Relaxed structures: Fm-3m BaF2(110) on I-42d CuInTe2(110)

2 cells of BaF2(110) on 1 of CuInTe2(110), with [1-12] along [1-11]; the film is strained by +0.9% and +0.8% in the plane and −0.6% along its normal. The learned potential PET-MAD placed the film on the substrate, for up to three pairs of terminations. DFT then relaxed up to 6 Å on each side of the interface, with the rest of the substrate held and the rest of the film rigid, and the same atoms of each slab alone.

The interface (18 Ba, 11 Cu, 36 F, 11 In and 22 Te atoms), relaxed in r2SCAN+rVV10:
98
Lattice="7.5997 0 0 -2.5272 7.1672 0 0 0 56" pbc="T T F"
Te 2.294 6.181 7.175
Te -0.016 2.795 7.286
In 7.072 0.182 8.109
Cu 2.158 3.858 8.095
Cu 1.48 7.069 9.439
Te 3.759 2.514 9.504
In -1.269 3.646 9.634
Te -1.065 6.421 9.804
Te 2.629 6.36 11.655
In 2.54 3.551 11.809
Cu -2.525 7.165 11.791
Te -0.084 2.565 11.958
Te -1.348 6.149 13.853
In 3.8 0 14.003
Cu -1.264 3.584 14.003
Te 3.889 2.81 14.153
Te 0.089 2.81 16.048
In 0 0 16.198
Cu 2.536 3.584 16.198
Te 2.452 6.149 16.348
Te 3.715 2.565 18.243
Cu 3.8 0 18.393
In -1.264 3.584 18.393
Te -1.174 6.394 18.543
Te 2.625 6.394 20.438
Cu 0 0 20.588
In 2.536 3.584 20.588
Te -0.084 2.565 20.739
Te -1.348 6.149 22.633
In 3.8 0 22.783
Cu -1.264 3.584 22.783
Te 3.889 2.81 22.934
Te 0.1 2.772 24.789
Cu 2.538 3.594 24.982
In -2.49 7.132 25.006
Te 2.474 6.167 25.131
Te 3.656 2.565 27.056
In 6.29 3.509 27.084
Cu 3.929 0.004 27.229
Te -1.033 6.303 27.291
Cu 7.47 0.067 28.908
In 2.222 3.894 29.108
Te -0.145 2.529 29.43
Te 2.611 6.542 29.383
F 2.825 3.377 31.111
F -2.2 6.997 31.55
Ba 2.779 0.671 31.623
Ba 5.361 4.399 31.631
F 0.161 5.274 31.698
F 5.017 1.883 31.938
Ba 6.573 0.769 33.642
F 1.548 1.672 33.673
F -0.966 3.462 33.737
Ba 1.528 4.327 33.668
F 4.038 5.209 33.681
F 1.53 6.97 33.736
F -2.251 7.01 35.837
Ba 2.804 0.741 35.869
F 5.332 1.643 35.862
F 2.814 3.423 35.853
Ba 5.34 4.326 35.872
F 0.281 5.216 35.852
Ba 6.608 0.739 38.026
F 1.535 1.641 38.025
F -0.982 3.421 38.025
Ba 1.544 4.322 38.026
F 4.071 5.225 38.025
F 1.555 7.005 38.025
Ba 2.808 0.739 40.188
F 5.335 1.641 40.187
F 2.818 3.421 40.187
Ba 5.344 4.322 40.188
F 0.272 5.225 40.187
F -2.245 7.005 40.187
Ba 6.608 0.739 42.35
F 1.535 1.641 42.35
F -0.982 3.421 42.349
Ba 1.544 4.322 42.35
F 4.071 5.225 42.35
F 1.555 7.005 42.349
Ba 2.808 0.738 44.499
F 5.343 1.635 44.533
F 2.818 3.424 44.532
Ba 5.344 4.322 44.499
F 0.279 5.219 44.533
F -2.246 7.008 44.532
F 1.545 1.633 46.681
F -0.987 3.428 46.678
F 4.082 5.217 46.681
F 1.549 7.011 46.678
Ba 6.608 0.737 46.763
Ba 1.544 4.321 46.763
Ba 2.81 0.736 48.715
Ba 5.346 4.319 48.715
F 5.239 1.708 48.797
F 2.919 3.351 48.797
F 0.176 5.292 48.797
F -2.144 6.935 48.797

The strained slab of Fm-3m BaF2(110) alone (18 Ba and 36 F atoms), relaxed in r2SCAN+rVV10:
54
Lattice="7.5997 0 0 -2.5272 7.1672 0 0 0 30.24" pbc="T T F"
F 5.275 1.685 6.508
F 2.953 3.328 6.51
F 0.211 5.267 6.51
F -2.11 6.912 6.512
Ba 2.845 0.713 6.591
Ba 5.38 4.295 6.59
Ba 6.644 0.713 8.542
Ba 1.576 4.299 8.544
F 1.578 1.61 8.629
F -0.953 3.403 8.628
F 4.115 5.194 8.629
F 1.583 6.987 8.63
Ba 2.845 0.713 10.812
F 5.379 1.611 10.78
F 2.855 3.398 10.782
Ba 5.379 4.297 10.81
F 0.317 5.192 10.774
F -2.21 6.983 10.779
Ba 6.644 0.714 12.96
F 1.572 1.616 12.96
F -0.945 3.396 12.959
Ba 1.581 4.298 12.96
F 4.108 5.2 12.96
F 1.591 6.98 12.959
Ba 2.844 0.714 15.122
F 5.372 1.616 15.122
F 2.855 3.396 15.122
Ba 5.381 4.298 15.122
F 0.308 5.2 15.122
F -2.209 6.98 15.122
Ba 6.644 0.714 17.285
F 1.572 1.616 17.284
F -0.945 3.396 17.284
Ba 1.581 4.298 17.285
F 4.108 5.2 17.284
F 1.591 6.98 17.284
Ba 2.844 0.713 19.434
Ba 5.381 4.297 19.434
F 5.379 1.611 19.468
F 2.854 3.399 19.466
F 0.316 5.194 19.468
F -2.209 6.983 19.466
F 1.582 1.609 21.615
F -0.951 3.403 21.613
F 4.118 5.192 21.615
F 1.585 6.987 21.613
Ba 6.644 0.712 21.698
Ba 1.581 4.296 21.698
Ba 2.847 0.711 23.65
Ba 5.383 4.295 23.65
F 5.276 1.683 23.732
F 2.956 3.326 23.731
F 0.213 5.267 23.732
F -2.108 6.91 23.731
